Relaxed structures from a DFT study of PH3 adsorbed on bare α-MoO3(010)

They can include metastable forms and reference structures, such as a clean host or a free molecule. Learned potentials proposed many of the starting structures, and made any amorphous part.

A slab (H3Mo18O54P), relaxed in r2SCAN+rVV10 with the first 27 atoms held:
76
Lattice="11.0355 0 0 0 11.7096 0 0 0 23" pbc="T T F"
O 2.753 3.767 5
O 6.432 3.767 5
O 10.111 3.767 5
O 2.753 7.671 5
O 6.432 7.671 5
O 10.111 7.671 5
O 2.753 11.574 5
O 6.432 11.574 5
O 10.111 11.574 5
Mo 2.754 3.602 6.657
Mo 6.432 3.602 6.657
Mo 10.111 3.602 6.657
Mo 2.754 7.505 6.657
Mo 6.432 7.505 6.657
Mo 10.111 7.505 6.657
Mo 2.754 11.409 6.657
Mo 6.432 11.409 6.657
Mo 10.111 11.409 6.657
O 2.754 1.868 6.876
O 6.432 1.868 6.876
O 10.111 1.868 6.876
O 2.754 5.771 6.876
O 6.432 5.771 6.876
O 10.111 5.771 6.876
O 2.754 9.674 6.876
O 6.432 9.674 6.876
O 10.111 9.674 6.876
O 0.912 3.851 7.239
O 4.587 3.887 7.193
O 8.28 3.886 7.207
O 0.914 7.787 7.18
O 4.592 7.8 7.172
O 8.274 7.798 7.176
O 0.911 11.704 7.23
O 4.584 11.7 7.188
O 8.282 11.704 7.198
O 6.434 0.023 9.017
O 6.438 3.88 9.028
O 2.798 7.811 9.003
O 6.427 7.818 8.99
O 10.076 7.813 9.02
O 2.71 0.086 9.063
O 2.719 3.811 9.057
O 10.139 3.903 9.075
O 10.141 11.704 9.099
O 0.935 5.911 9.199
O 0.937 9.694 9.209
O 4.614 1.997 9.347
O 8.256 9.838 9.342
O 8.3 1.986 9.382
O 4.585 5.864 9.357
O 8.253 5.895 9.352
O 4.583 9.853 9.357
Mo 4.591 0.232 9.587
Mo 8.262 0.218 9.579
Mo 4.594 4.115 9.585
Mo 8.265 4.149 9.568
Mo 0.932 4.18 9.609
Mo 0.923 7.801 9.557
Mo 4.591 8.07 9.554
Mo 8.273 8.065 9.556
Mo 0.93 11.424 9.62
O 0.633 1.964 10.29
O 4.581 0.111 11.25
O 8.255 0.067 11.249
O 4.582 3.983 11.249
O 8.277 4.008 11.241
O 0.944 7.828 11.217
O 4.577 7.906 11.213
O 8.286 7.915 11.218
O 1.019 4.369 11.279
O 1.025 11.275 11.292
P 0.028 1.978 11.72
H 10.207 3.06 11.932
H 10.266 0.864 11.978
H 1.004 2.02 12.722

A slab (H3Mo18O54P), relaxed in r2SCAN+rVV10 with the first 27 atoms held:
76
Lattice="11.0355 0 0 0 11.7096 0 0 0 23" pbc="T T F"
O 2.753 3.767 5
O 6.432 3.767 5
O 10.111 3.767 5
O 2.753 7.671 5
O 6.432 7.671 5
O 10.111 7.671 5
O 2.753 11.574 5
O 6.432 11.574 5
O 10.111 11.574 5
Mo 2.754 3.602 6.657
Mo 6.432 3.602 6.657
Mo 10.111 3.602 6.657
Mo 2.754 7.505 6.657
Mo 6.432 7.505 6.657
Mo 10.111 7.505 6.657
Mo 2.754 11.409 6.657
Mo 6.432 11.409 6.657
Mo 10.111 11.409 6.657
O 2.754 1.868 6.876
O 6.432 1.868 6.876
O 10.111 1.868 6.876
O 2.754 5.771 6.876
O 6.432 5.771 6.876
O 10.111 5.771 6.876
O 2.754 9.674 6.876
O 6.432 9.674 6.876
O 10.111 9.674 6.876
O 0.914 0.01 7.197
O 4.586 3.892 7.159
O 8.282 3.89 7.155
O 0.915 7.781 7.203
O 4.588 7.796 7.187
O 8.276 7.796 7.183
O 4.589 11.704 7.188
O 8.274 11.704 7.188
O 0.913 3.917 7.309
O 2.787 3.873 8.938
O 2.741 0.056 9.015
O 10.12 0.059 9.029
O 6.434 3.926 9.025
O 10.094 3.857 8.973
O 2.72 7.796 9.025
O 6.431 7.833 9.028
O 10.142 7.798 9.023
O 6.427 11.707 9.03
O 4.589 5.923 9.343
O 8.287 5.925 9.342
O 0.91 9.857 9.33
O 4.604 2.014 9.364
O 8.255 2.014 9.371
Mo 0.928 4.11 9.376
O 4.56 9.805 9.374
O 8.305 9.802 9.361
O 0.929 2.047 9.536
Mo 0.91 0.228 9.6
Mo 4.586 0.242 9.576
Mo 8.264 0.248 9.582
Mo 4.597 4.149 9.555
Mo 8.28 4.151 9.574
O 0.899 5.823 9.56
Mo 4.589 8.036 9.582
Mo 8.272 8.037 9.582
Mo 0.912 8.112 9.579
O 4.529 0.135 11.246
O 8.276 0.112 11.245
O 4.488 4.014 11.228
O 8.319 4.03 11.239
O 4.587 7.893 11.243
O 8.267 7.904 11.244
O 0.918 7.99 11.244
O 0.941 0.033 11.265
O 1.197 3.958 11.41
H 2.779 2.071 11.644
P 1.854 2.904 12.287
H 0.912 2.051 12.879
H 2.548 3.514 13.339

A slab (H3Mo18O54P), relaxed in r2SCAN+rVV10 with the first 27 atoms held:
76
Lattice="11.0355 0 0 0 11.7096 0 0 0 23" pbc="T T F"
O 2.753 3.767 5
O 6.432 3.767 5
O 10.111 3.767 5
O 2.753 7.671 5
O 6.432 7.671 5
O 10.111 7.671 5
O 2.753 11.574 5
O 6.432 11.574 5
O 10.111 11.574 5
Mo 2.754 3.602 6.657
Mo 6.432 3.602 6.657
Mo 10.111 3.602 6.657
Mo 2.754 7.505 6.657
Mo 6.432 7.505 6.657
Mo 10.111 7.505 6.657
Mo 2.754 11.409 6.657
Mo 6.432 11.409 6.657
Mo 10.111 11.409 6.657
O 2.754 1.868 6.876
O 6.432 1.868 6.876
O 10.111 1.868 6.876
O 2.754 5.771 6.876
O 6.432 5.771 6.876
O 10.111 5.771 6.876
O 2.754 9.674 6.876
O 6.432 9.674 6.876
O 10.111 9.674 6.876
O 4.585 3.9 7.146
O 8.283 3.897 7.147
O 4.59 0 7.182
O 8.274 -0.001 7.182
O 0.915 7.78 7.218
O 4.588 7.799 7.188
O 8.276 7.798 7.184
O 0.914 11.702 7.205
O 0.912 3.907 7.299
O 2.774 0.054 9.015
O 10.09 0.062 9.025
O 2.848 3.874 8.971
O 6.43 3.917 8.993
O 10.032 3.866 9.013
O 2.747 7.795 9.027
O 6.43 7.828 9.021
O 10.118 7.792 9.029
O 6.428 11.681 9.016
O 8.289 9.82 9.343
O 0.931 2.046 9.448
O 4.652 2.029 9.362
O 8.202 2.03 9.374
Mo 0.93 4.031 9.363
O 4.616 5.936 9.354
O 8.252 5.937 9.35
O 0.91 9.829 9.396
O 4.576 9.828 9.354
O 0.911 5.777 9.464
Mo 0.913 0.16 9.609
Mo 4.593 0.281 9.563
Mo 8.266 0.284 9.57
Mo 4.612 4.191 9.566
Mo 8.265 4.188 9.587
Mo 0.913 8.048 9.582
Mo 4.59 8.084 9.571
Mo 8.273 8.078 9.573
O 4.533 0.139 11.233
O 8.288 0.114 11.233
O 4.53 4.025 11.24
O 0.921 7.877 11.239
O 4.582 7.931 11.234
O 8.275 7.938 11.235
O 0.936 0.087 11.278
O 8.271 4.046 11.253
O 1.155 3.915 11.417
H 2.793 2.087 11.685
P 1.879 2.934 12.323
H 0.989 2.095 13.007
H 2.609 3.609 13.309
